Relaxed structures: P-31m CaSb2O6(10-11) on Fm-3m AgCl(100)

3 cells of CaSb2O6(10-11) on 7 of AgCl(100), with [1-210] along [001]; the film is strained by +4.7% and −4.9% in the plane and −0.1% along its normal. The learned potential PET-MAD placed the film on the substrate, for up to three pairs of terminations. DFT then relaxed up to 6 Å on each side of the interface, with the rest of the substrate held and the rest of the film rigid, and the same atoms of each slab alone.

The interface (56 Ag, 18 Ca, 56 Cl, 108 O and 36 Sb atoms), relaxed in r2SCAN+rVV10:
274
Lattice="3.8906 3.8906 0 -15.5623 11.6717 0 0 0 53.76" pbc="T T F"
Cl 0.009 0.025 6.629
Cl -3.882 3.916 6.629
Cl 0.009 3.916 6.629
Cl -7.772 7.806 6.629
Cl -3.882 7.806 6.629
Cl -11.663 11.697 6.629
Cl -7.772 11.697 6.629
Ag -1.936 1.965 6.839
Ag 1.954 1.965 6.839
Ag -5.827 5.856 6.839
Ag -1.936 5.856 6.839
Ag -9.717 9.746 6.839
Ag -5.827 9.746 6.839
Ag -9.717 13.637 6.839
Ag 0.022 0.02 9.409
Ag -3.868 3.911 9.409
Ag 0.022 3.911 9.409
Ag -7.759 7.801 9.409
Ag -3.868 7.801 9.409
Ag -11.65 11.692 9.409
Ag -7.759 11.692 9.409
Cl -1.923 1.969 9.537
Cl 1.968 1.969 9.537
Cl -5.813 5.86 9.537
Cl -1.923 5.86 9.537
Cl -9.704 9.75 9.537
Cl -5.814 9.75 9.537
Cl -9.704 13.641 9.537
Cl 0 0 12.257
Ag -1.945 1.945 12.257
Ag 1.945 1.945 12.257
Cl -3.891 3.891 12.257
Cl 0 3.891 12.257
Ag -5.836 5.836 12.257
Ag -1.945 5.836 12.257
Cl -7.781 7.781 12.257
Cl -3.891 7.781 12.257
Ag -9.726 9.726 12.257
Ag -5.836 9.726 12.257
Cl -11.672 11.672 12.257
Cl -7.781 11.672 12.257
Ag -9.726 13.617 12.257
Ag 0 0 15.008
Cl -1.945 1.945 15.008
Cl 1.945 1.945 15.008
Ag -3.891 3.891 15.008
Ag 0 3.891 15.008
Cl -5.836 5.836 15.008
Cl -1.945 5.836 15.008
Ag -7.781 7.781 15.008
Ag -3.891 7.781 15.008
Cl -9.726 9.726 15.008
Cl -5.836 9.726 15.008
Ag -11.672 11.672 15.008
Ag -7.781 11.672 15.008
Cl -9.726 13.617 15.008
Cl 0 0 17.759
Ag -1.945 1.945 17.759
Ag 1.945 1.945 17.759
Cl -3.891 3.891 17.759
Cl 0 3.891 17.759
Ag -5.836 5.836 17.759
Ag -1.945 5.836 17.759
Cl -7.781 7.781 17.759
Cl -3.891 7.781 17.759
Ag -9.726 9.726 17.759
Ag -5.836 9.726 17.759
Cl -11.672 11.672 17.759
Cl -7.781 11.672 17.759
Ag -9.726 13.617 17.759
Ag 0 0 20.51
Cl -1.945 1.945 20.51
Cl 1.945 1.945 20.51
Ag -3.891 3.891 20.51
Ag 0 3.891 20.51
Cl -5.836 5.836 20.51
Cl -1.945 5.836 20.51
Ag -7.781 7.781 20.51
Ag -3.891 7.781 20.51
Cl -9.726 9.726 20.51
Cl -5.836 9.726 20.51
Ag -11.672 11.672 20.51
Ag -7.781 11.672 20.51
Cl -9.726 13.617 20.51
Ag -1.914 6.151 23.001
Cl 0.041 3.873 23.191
Cl -3.714 4.057 23.17
Cl -3.847 8.173 23.2
Cl -11.838 11.357 23.238
Ag -13.692 13.498 23.206
Ag -5.813 9.906 23.331
Ag -9.941 13.372 23.293
Cl -11.721 15.413 23.284
Ag -1.945 1.957 23.357
Ag -5.627 6.001 23.428
Cl -7.729 7.925 23.403
Ag -9.874 9.546 23.549
Cl -7.958 11.507 23.537
Cl -1.625 6.024 25.473
Cl 1.666 1.921 25.838
Ag -3.678 4.169 25.921
Ag -7.077 8.425 25.887
Ag -12.737 10.868 25.932
Ag 3.767 3.829 26.007
Ag 0.026 3.989 25.987
Cl -4.897 6.513 26.09
Cl -10.783 12.775 26.067
Cl -4.947 9.944 26.241
Cl -2.02 2.051 26.277
Cl -10.415 9.372 26.321
Ag -8.345 11.105 26.367
Ag -2.601 8.05 26.633
O -14.115 10.964 28.031
O -7.795 8.262 28.086
O -1.33 5.627 28.225
O 0.06 3.186 28.327
O -8.9 12.213 28.344
O -6.551 5.567 28.373
Sb -8.218 6.368 28.706
Sb -10.595 12.947 28.686
O -3.59 4.153 28.794
O -12.555 13.405 28.846
Sb -1.614 3.767 28.91
O -6.264 10.706 28.918
Ca -4.484 6.317 29.166
Ca -10.796 9.02 29.226
Ca 2.094 3.795 29.259
O -11.453 11.231 29.343
O -5.125 8.509 29.374
O -2.439 2.069 29.579
Sb -7.003 9.021 29.746
Sb -13.357 11.742 29.694
Sb -0.489 6.44 29.79
O 0.421 0.849 30.15
O -2.239 7.27 30.208
O -8.738 9.86 30.201
O -7.637 7.221 30.418
O -10.075 13.821 30.39
O -1.074 4.644 30.581
O 1.384 3.251 31.407
O -5.135 5.848 31.401
O -7.708 12.318 31.408
O -3.954 3.274 31.595
O -6.568 9.679 31.589
O -12.985 12.356 31.561
Sb 0.776 1.417 32.025
Sb -1.857 7.915 32.041
Sb -8.323 10.493 32.038
O -1.146 1.859 32.303
O -3.774 8.349 32.304
O -10.246 10.937 32.295
Ca -8.369 6.617 32.587
Ca -10.901 13.115 32.561
Ca -1.885 4.019 32.657
O -11.604 15.275 32.837
O -2.547 6.206 32.867
O -9.027 8.792 32.869
Sb 2.033 4.039 33.108
Sb -4.467 6.633 33.106
Sb -10.945 9.223 33.108
O 0.247 4.817 33.536
O -6.238 7.411 33.536
O -12.722 10.005 33.536
O 1.418 2.207 33.741
O -5.066 4.801 33.741
O -7.66 11.285 33.741
O -2.657 3.375 34.762
O -5.251 9.86 34.762
O -11.735 12.453 34.762
O 2.402 4.656 34.967
O -4.083 7.25 34.967
O -10.567 9.844 34.967
Sb 0.629 5.436 35.395
Sb -5.855 8.03 35.395
Sb -12.339 10.624 35.395
O -1.288 5.872 35.659
O -7.772 8.466 35.659
O -14.256 11.06 35.659
Ca 0.617 1.553 35.929
Ca -1.976 8.038 35.929
Ca -8.461 10.631 35.929
O -0.068 3.718 36.204
O -6.552 6.312 36.204
O -9.146 12.796 36.204
Sb -1.986 4.152 36.466
Sb -8.47 6.746 36.466
Sb -11.064 13.23 36.466
O -3.759 4.932 36.895
O -6.353 11.416 36.895
O -12.837 14.01 36.895
O -2.587 2.322 37.099
O -5.181 8.806 37.099
O -11.665 11.4 37.099
O -0.178 0.897 38.12
O -2.772 7.381 38.12
O -9.256 9.975 38.12
O -1.604 4.771 38.325
O -8.088 7.365 38.325
O -10.682 13.849 38.325
Sb -3.377 5.552 38.753
Sb -9.861 8.145 38.753
Sb -12.454 14.63 38.753
O 1.19 3.394 39.017
O -5.294 5.987 39.017
O -7.887 12.472 39.017
Ca 0.502 5.559 39.288
Ca -5.982 8.153 39.288
Ca -12.466 10.746 39.288
O -4.074 3.833 39.563
O -6.668 10.317 39.563
O -13.152 12.911 39.563
Sb 0.492 1.673 39.824
Sb -2.101 8.158 39.824
Sb -8.585 10.751 39.824
O -1.281 2.454 40.253
O -3.874 8.938 40.253
O -10.359 11.532 40.253
O -2.703 6.328 40.457
O -9.187 8.921 40.457
O -11.781 15.406 40.457
O -0.294 4.902 41.478
O -6.778 7.496 41.478
O -13.262 10.09 41.478
O 0.875 2.293 41.683
O -5.61 4.886 41.683
O -8.203 11.371 41.683
Sb -0.898 3.073 42.111
Sb -7.382 5.667 42.111
Sb -9.976 12.151 42.111
O -2.823 3.508 42.357
O -5.417 9.992 42.357
O -11.901 12.586 42.357
Ca 2.992 3.09 42.601
Ca -3.492 5.684 42.601
Ca -9.976 8.277 42.601
O -1.605 1.359 42.917
O -4.199 7.844 42.917
O -10.683 10.438 42.917
Sb 0.362 5.699 43.191
Sb -6.122 8.293 43.191
Sb -12.607 10.887 43.191
O -1.426 6.44 43.672
O -7.91 9.034 43.672
O -14.395 11.627 43.672
O -0.247 3.867 43.818
O -6.732 6.461 43.818
O -9.325 12.945 43.818
O 2.166 2.431 44.701
O -4.318 5.024 44.701
O -6.912 11.509 44.701
O -3.126 2.414 45.04
O -5.719 8.899 45.04
O -12.204 11.492 45.04
Sb -0.995 7.115 45.522
Sb -7.479 9.709 45.522
Sb -13.963 12.303 45.522
O -0.325 1.159 45.808
O -2.919 7.644 45.808
O -9.403 10.237 45.808
Ca -0.936 3.37 46.003
Ca -7.421 5.964 46.003
Ca -10.014 12.448 46.003
Sb 2.7 3.308 46.372
O -1.811 5.489 46.408
Sb -3.785 5.901 46.372
O -8.295 8.083 46.408
Sb -10.269 8.495 46.372
O -10.889 14.567 46.408
O 1.09 4.008 46.986
O -5.394 6.602 46.986
O -11.878 9.196 46.986
O -4.052 4.049 47.095
O -6.645 10.533 47.095
O -13.13 13.127 47.095

The strained slab of P-31m CaSb2O6(10-11) alone (18 Ca, 108 O and 36 Sb atoms), relaxed in r2SCAN+rVV10:
162
Lattice="3.8906 3.8906 0 -15.5623 11.6717 0 0 0 32" pbc="T T F"
O -1.326 5.657 6.535
O -7.81 8.251 6.535
O -14.294 10.845 6.535
O -0.002 3.107 6.638
O -6.486 5.701 6.638
O -9.08 12.185 6.638
O -3.572 4.214 7.209
O -6.166 10.699 7.209
O -12.65 13.292 7.209
Sb -1.602 3.81 7.253
Sb -8.086 6.403 7.253
Sb -10.68 12.888 7.253
Ca 2.043 3.747 7.597
Ca -4.441 6.341 7.598
Ca -10.925 8.935 7.598
O -2.463 2.064 7.821
O -5.056 8.549 7.821
O -11.54 11.143 7.821
Sb -0.491 6.48 8.104
Sb -6.975 9.074 8.104
Sb -13.46 11.668 8.103
O 0.35 0.816 8.575
O -2.244 7.301 8.575
O -8.728 9.894 8.575
O -1.063 4.68 8.922
O -7.547 7.274 8.922
O -10.141 13.758 8.922
O 1.363 3.248 9.793
O -5.122 5.841 9.793
O -7.715 12.325 9.793
O -3.953 3.263 9.947
O -6.547 9.748 9.947
O -13.031 12.341 9.947
Sb 0.747 1.418 10.422
Sb -1.847 7.902 10.422
Sb -8.331 10.496 10.423
O -1.174 1.865 10.695
O -3.768 8.35 10.695
O -10.253 10.943 10.695
Ca -1.887 4.025 11.017
Ca -8.371 6.619 11.017
Ca -10.965 13.103 11.017
O -2.551 6.203 11.254
O -9.035 8.797 11.253
O -11.629 15.282 11.253
Sb 2.011 4.043 11.496
Sb -4.473 6.637 11.496
Sb -10.957 9.23 11.496
O 0.232 4.82 11.928
O -6.252 7.414 11.928
O -12.736 10.008 11.928
O 1.404 2.21 12.132
O -5.08 4.804 12.132
O -7.674 11.288 12.132
O -2.671 3.378 13.153
O -5.265 9.863 13.153
O -11.749 12.457 13.153
O 2.387 4.659 13.358
O -4.097 7.253 13.358
O -10.581 9.847 13.358
Sb 0.615 5.44 13.786
Sb -5.869 8.034 13.786
Sb -12.354 10.627 13.786
O -1.302 5.875 14.05
O -7.787 8.469 14.05
O -14.271 11.063 14.05
Ca 0.603 1.557 14.321
Ca -1.991 8.041 14.321
Ca -8.475 10.635 14.321
O -0.082 3.721 14.596
O -6.567 6.315 14.596
O -9.16 12.799 14.596
Sb -2 4.155 14.857
Sb -8.485 6.749 14.857
Sb -11.078 13.233 14.857
O -3.773 4.936 15.286
O -6.367 11.42 15.286
O -12.851 14.013 15.286
O -2.602 2.325 15.49
O -5.195 8.809 15.49
O -11.68 11.403 15.49
O -0.193 0.9 16.511
O -2.786 7.384 16.511
O -9.271 9.978 16.511
O -1.618 4.775 16.716
O -8.103 7.368 16.716
O -10.696 13.853 16.716
Sb -3.391 5.555 17.144
Sb -9.875 8.149 17.144
Sb -12.469 14.633 17.144
O 1.176 3.397 17.409
O -5.308 5.991 17.409
O -7.902 12.475 17.409
Ca 0.488 5.562 17.679
Ca -5.996 8.156 17.679
Ca -12.481 10.75 17.679
O -4.088 3.836 17.954
O -6.682 10.321 17.954
O -13.166 12.914 17.954
Sb 0.478 1.677 18.215
Sb -2.116 8.161 18.215
Sb -8.6 10.755 18.215
O -1.295 2.457 18.644
O -3.889 8.941 18.644
O -10.373 11.535 18.644
O -2.717 6.331 18.848
O -9.201 8.925 18.848
O -11.795 15.409 18.848
O -0.308 4.906 19.869
O -6.792 7.5 19.869
O -13.276 10.093 19.869
O 0.86 2.296 20.074
O -5.624 4.89 20.074
O -8.218 11.374 20.074
Sb -0.912 3.076 20.502
Sb -7.397 5.67 20.502
Sb -9.99 12.154 20.502
O -2.837 3.511 20.748
O -5.431 9.995 20.748
O -11.915 12.589 20.748
Ca 2.978 3.093 20.992
Ca -3.506 5.687 20.992
Ca -9.991 8.281 20.992
O -1.619 1.363 21.308
O -4.213 7.847 21.308
O -10.697 10.441 21.308
Sb 0.348 5.703 21.582
Sb -6.137 8.296 21.582
Sb -12.621 10.89 21.582
O -1.441 6.443 22.063
O -7.925 9.037 22.063
O -14.409 11.63 22.063
O -0.262 3.87 22.209
O -6.746 6.464 22.209
O -9.34 12.948 22.209
O 2.151 2.434 23.092
O -4.333 5.028 23.092
O -6.926 11.512 23.092
O -3.14 2.418 23.431
O -5.734 8.902 23.431
O -12.218 11.496 23.431
Sb -1.009 7.118 23.913
Sb -7.493 9.712 23.913
Sb -13.978 12.306 23.913
O -0.34 1.163 24.199
O -2.933 7.647 24.199
O -9.417 10.241 24.199
Ca -0.951 3.374 24.394
Ca -7.435 5.967 24.394
Ca -10.029 12.452 24.394
Sb 2.685 3.311 24.764
O -1.825 5.492 24.799
Sb -3.799 5.904 24.764
O -8.31 8.086 24.799
Sb -10.283 8.498 24.764
O -10.903 14.57 24.799
O 1.076 4.012 25.377
O -5.408 6.605 25.377
O -11.893 9.199 25.377
O -4.066 4.052 25.486
O -6.66 10.536 25.486
O -13.144 13.13 25.486
